Relaxed surfaces of CuMn3Si4La4B12 (C222)

Miller indices refer to the conventional cell with roughly a = 5.9 Å, b = 18.7 Å, c = 5.9 Å. A slab's termination, or an adsorbate's site, needn't be the most stable one. Unless it was free, the lattice is the bulk crystal's, which may come from another functional.

A (010) slab (48 B, 4 Cu, 16 La, 12 Mn and 16 Si atoms), relaxed in r2SCAN with the first 44 atoms held:
96
Lattice="5.8842 0 0 0 11.766 0 0 0 33.0185" pbc="T T F"
B 4.472 1.466 12.625
B 1.518 4.418 12.619
B 4.472 7.349 12.625
B 1.518 10.301 12.619
B 3.585 0.588 13.887
B 5.346 0.588 13.894
B 3.584 2.351 13.889
B 5.346 2.351 13.893
B 0.643 3.531 13.893
B 2.403 3.531 13.888
B 0.643 5.294 13.895
B 2.403 5.294 13.887
B 3.585 6.471 13.887
B 5.346 6.471 13.894
B 3.584 8.234 13.889
B 5.346 8.234 13.893
B 0.643 9.414 13.893
B 2.403 9.414 13.888
B 0.643 11.177 13.895
B 2.403 11.177 13.887
B 4.459 1.466 15.157
B 1.528 4.418 15.163
B 4.459 7.349 15.157
B 1.528 10.301 15.163
La 1.528 1.475 15.821
La 4.47 4.408 15.824
La 1.528 7.358 15.821
La 4.47 10.291 15.824
Si 4.459 1.461 17.194
Si 1.556 4.424 17.204
Si 4.459 7.344 17.194
Si 1.556 10.307 17.204
Mn 0.062 0.016 18.578
Cu 3.005 0.006 18.578
Mn 0.062 2.907 18.578
Mn 3.005 2.953 18.578
Mn 0.062 5.899 18.578
Cu 3.005 5.889 18.578
Mn 0.062 8.79 18.578
Mn 3.005 8.836 18.578
Si 1.55 1.461 19.961
Si 4.453 4.424 19.952
Si 1.55 7.344 19.961
Si 4.453 10.307 19.952
Si 1.479 1.307 8.08
Si 1.479 7.19 8.08
Si 4.498 4.568 8.185
Si 4.498 10.451 8.185
Mn 0.102 2.904 9.146
Mn 0.102 8.787 9.146
Mn 3.022 2.944 9.156
Mn 3.022 8.827 9.156
Mn 2.962 0 9.263
Mn 2.962 5.883 9.263
Cu 0.057 0.033 9.413
Cu 0.057 5.916 9.413
Si 4.449 1.472 10.594
Si 1.51 4.397 10.593
Si 4.449 7.355 10.594
Si 1.51 10.28 10.593
La 1.523 1.475 11.946
La 4.461 4.404 11.933
La 1.523 7.358 11.946
La 4.461 10.287 11.933
La 4.479 1.474 21.358
La 1.537 4.409 21.355
La 4.479 7.357 21.358
La 1.537 10.292 21.355
B 1.549 1.465 22.007
B 4.481 4.418 21.998
B 1.549 7.348 22.007
B 4.481 10.301 21.998
B 0.663 0.59 23.283
B 2.423 0.589 23.287
B 0.662 2.35 23.283
B 2.423 2.35 23.284
B 3.604 3.532 23.282
B 5.364 3.532 23.28
B 3.604 5.293 23.285
B 5.364 5.294 23.28
B 0.663 6.473 23.283
B 2.423 6.472 23.287
B 0.662 8.234 23.283
B 2.423 8.233 23.284
B 3.604 9.415 23.282
B 5.364 9.415 23.28
B 3.604 11.176 23.285
B 5.364 11.177 23.28
B 1.541 1.471 24.59
B 4.486 4.412 24.588
B 1.541 7.354 24.59
B 4.486 10.295 24.588
La 4.488 1.472 25.065
La 1.542 4.411 25.062
La 4.488 7.355 25.065
La 1.542 10.294 25.062

A (021) slab (48 B, 4 Cu, 16 La, 12 Mn and 16 Si atoms), relaxed in r2SCAN with the first 48 atoms held:
96
Lattice="5.8842 0 0 -2.9213 11.0674 0 0 0 34.2263" pbc="T T F"
Si 4.412 5.201 12.846
B 1.496 10.634 12.803
B 0.622 9.093 12.871
B 2.383 9.099 12.875
La 1.487 0.135 13.148
Mn 0.021 3.231 13.401
Mn 2.963 3.255 13.362
La 1.497 6.361 13.593
Si 4.417 1.29 13.89
B -1.445 6.927 13.937
B -0.56 8.467 13.868
B 3.564 8.473 13.872
B -1.435 9.081 15.289
Si 1.509 3.634 15.361
B -0.56 7.531 15.362
B 3.564 7.535 15.365
La 1.507 9.637 15.649
Mn 0.021 1.694 15.849
Cu 2.963 1.689 15.858
La 4.439 4.805 16.079
B 1.509 5.363 16.44
B 0.621 6.904 16.362
B 2.383 6.907 16.365
Si -1.407 10.814 16.368
Si 4.412 2.074 17.829
B 1.496 7.507 17.786
B 0.622 5.965 17.854
B 2.383 5.972 17.858
La -1.435 8.075 18.131
Mn 2.963 0.128 18.345
Mn 0.021 0.104 18.384
La 1.497 3.234 18.576
B 4.44 3.8 18.92
B -0.56 5.34 18.851
B 3.564 5.346 18.855
Si 1.496 9.23 18.873
Si 1.509 0.507 20.344
B -0.56 4.404 20.345
B 3.564 4.408 20.348
B -1.435 5.954 20.272
La 1.507 6.51 20.632
Cu 0.042 9.629 20.841
Mn 2.984 9.634 20.832
La 4.439 1.678 21.062
B 0.621 3.776 21.345
B 2.383 3.78 21.348
B 1.509 2.235 21.423
Si -1.407 7.687 21.351
B 3.608 1.22 8.027
B 5.231 1.221 8.035
B 4.417 2.622 7.956
Si -1.445 8.289 7.962
La 1.482 3.105 8.222
Mn 0.022 6.411 8.431
Mn 2.944 6.41 8.399
La 1.501 9.543 8.624
Si 4.41 4.444 8.745
B 0.608 0.509 8.831
B 2.35 0.504 8.824
B -1.442 10.042 8.947
B 1.489 1.131 10.283
Si 1.505 6.745 10.406
B -2.32 10.664 10.364
B -0.556 10.662 10.362
La 4.423 1.699 10.758
Mn -0.023 4.808 10.814
Cu 2.983 4.819 10.85
La -1.445 7.951 11.131
Si 1.51 2.884 11.355
B 0.621 10.037 11.371
B 2.385 10.037 11.374
B 1.508 8.49 11.45
B 0.62 2.836 22.846
B 2.384 2.841 22.85
B 1.497 4.381 22.769
Si 1.492 10.019 22.843
La 4.444 4.914 23.069
Mn 0.012 8.083 23.369
Mn 3 8.063 23.414
La 1.493 0.113 23.466
Si 1.504 6.115 23.83
B 4.438 0.689 23.93
B -0.56 2.219 23.856
B 3.562 2.221 23.859
B 4.454 2.85 25.274
B 3.574 1.319 25.399
B 5.318 1.302 25.39
Cu -0.127 6.42 25.51
Si -1.424 8.435 25.475
La 1.499 3.347 25.59
Mn 3.007 6.464 25.799
La 1.513 9.79 25.989
B 0.69 0.581 26.188
B 2.318 0.593 26.192
Si 4.469 4.602 26.274
B -1.402 10.254 26.283

A (130) slab (72 B, 6 Cu, 24 La, 18 Mn and 24 Si atoms), relaxed in r2SCAN with the first 54 atoms held:
144
Lattice="11.766 0 0 -5.883 12.8613 0 0 0 28.0111" pbc="T T F"
Si -4.424 12.095 11.613
Si 1.459 12.095 11.613
B -0.588 4.241 12.11
B 3.532 4.242 12.109
B 5.295 4.241 12.11
B 9.415 4.242 12.109
B 4.417 2.714 12.327
B 10.3 2.714 12.327
La -1.475 7.059 12.285
La 4.408 7.059 12.285
B 1.465 6.579 12.736
B 7.348 6.579 12.736
La 1.475 2.235 12.793
La 7.358 2.235 12.793
B 0.589 5.05 12.971
B 6.472 5.05 12.971
B 2.352 5.051 12.97
B 8.235 5.051 12.97
Si -1.461 10.082 13.497
Si 4.422 10.082 13.497
Mn -2.953 12.086 13.61
Cu -0.006 12.086 13.61
Mn 2.93 12.086 13.61
Cu 5.877 12.086 13.61
Si 4.422 1.229 13.723
Si 10.305 1.229 13.723
B 0.589 6.261 14.249
B 2.352 6.26 14.25
B 6.472 6.261 14.249
B 8.235 6.26 14.25
La 1.475 9.075 14.427
La 7.358 9.075 14.427
B 1.465 4.732 14.484
B 7.348 4.732 14.484
La -1.475 4.252 14.935
La 4.408 4.252 14.935
B -1.466 8.597 14.892
B 4.417 8.597 14.892
B -2.351 7.068 15.111
B -0.588 7.069 15.11
B 3.532 7.068 15.111
B 5.295 7.069 15.11
Si -4.424 12.077 15.606
Si 1.459 12.077 15.606
Mn -0.016 1.239 15.754
Mn 2.976 1.239 15.754
Mn 5.867 1.239 15.754
Mn 8.859 1.239 15.754
Si 1.459 3.263 15.902
Si 7.342 3.263 15.902
B -2.351 8.271 16.398
B -0.588 8.27 16.399
B 3.532 8.271 16.398
B 5.295 8.27 16.399
B 3.605 0.221 7.969
B 5.233 0.231 7.965
B 9.488 0.221 7.969
B 11.116 0.231 7.965
La 4.416 3 8.098
La 10.299 3 8.098
B -1.451 11.69 8.136
B 4.432 11.69 8.136
B 1.48 2.646 8.473
B 7.363 2.646 8.473
La -4.41 11.28 8.55
La 1.473 11.28 8.55
B 0.608 1.095 8.605
B 2.347 1.09 8.611
B 6.491 1.095 8.605
B 8.23 1.09 8.611
Si -1.438 6.046 9.153
Si 4.445 6.046 9.153
Si -1.46 10.039 9.252
Si 4.423 10.039 9.252
Mn -2.904 8.032 9.361
Mn 2.979 8.032 9.361
Cu -0.181 8.042 9.625
Cu 5.702 8.042 9.625
B 0.595 2.246 9.957
B 2.356 2.244 9.961
B 6.478 2.246 9.957
B 8.239 2.244 9.961
La 1.473 5.039 10.091
La 7.356 5.039 10.091
B 1.469 0.728 10.171
B 7.352 0.728 10.171
B -1.469 4.592 10.594
B 4.414 4.592 10.594
La 4.408 0.261 10.744
La 10.291 0.261 10.744
B -0.586 3.048 10.821
B 3.535 3.047 10.822
B 5.297 3.048 10.821
B 9.418 3.047 10.822
Si 1.471 8.059 11.336
Si 7.354 8.059 11.336
Mn -2.887 10.078 11.407
Mn -0.048 10.081 11.401
Mn 2.996 10.078 11.407
Mn 5.835 10.081 11.401
La -1.472 11.067 16.467
La 4.411 11.067 16.467
B -1.47 6.743 16.627
B 4.413 6.743 16.627
B -4.418 10.605 17.043
B 1.465 10.605 17.043
La 1.469 6.232 17.064
La 7.352 6.232 17.064
B -3.528 9.084 17.269
B 0.589 9.082 17.273
B 2.355 9.084 17.269
B 6.472 9.082 17.273
Si 4.427 1.269 17.833
Si 10.31 1.269 17.833
Cu -0.069 3.259 17.774
Cu 5.814 3.259 17.774
Mn 2.958 3.225 17.869
Mn 8.841 3.225 17.869
Si -1.464 5.244 17.999
Si 4.419 5.244 17.999
B -3.537 10.291 18.59
B 0.602 10.288 18.593
B 2.346 10.291 18.59
B 6.485 10.288 18.593
La 1.481 0.177 18.728
La 7.364 0.177 18.728
B 1.474 8.755 18.781
B 7.357 8.755 18.781
B -1.453 12.547 19.04
B 4.43 12.547 19.04
La -1.472 8.348 19.187
La 4.411 8.348 19.187
B -2.279 11.161 19.225
B -0.652 11.151 19.231
B 3.604 11.161 19.225
B 5.231 11.151 19.231
Si 1.355 3.328 19.711
Si 7.238 3.328 19.711
Mn 2.879 5.237 19.966
Mn 8.762 5.237 19.966
Mn -0.01 5.266 20.03
Mn 5.873 5.266 20.03
Si 1.464 7.251 20.131
Si 7.347 7.251 20.131
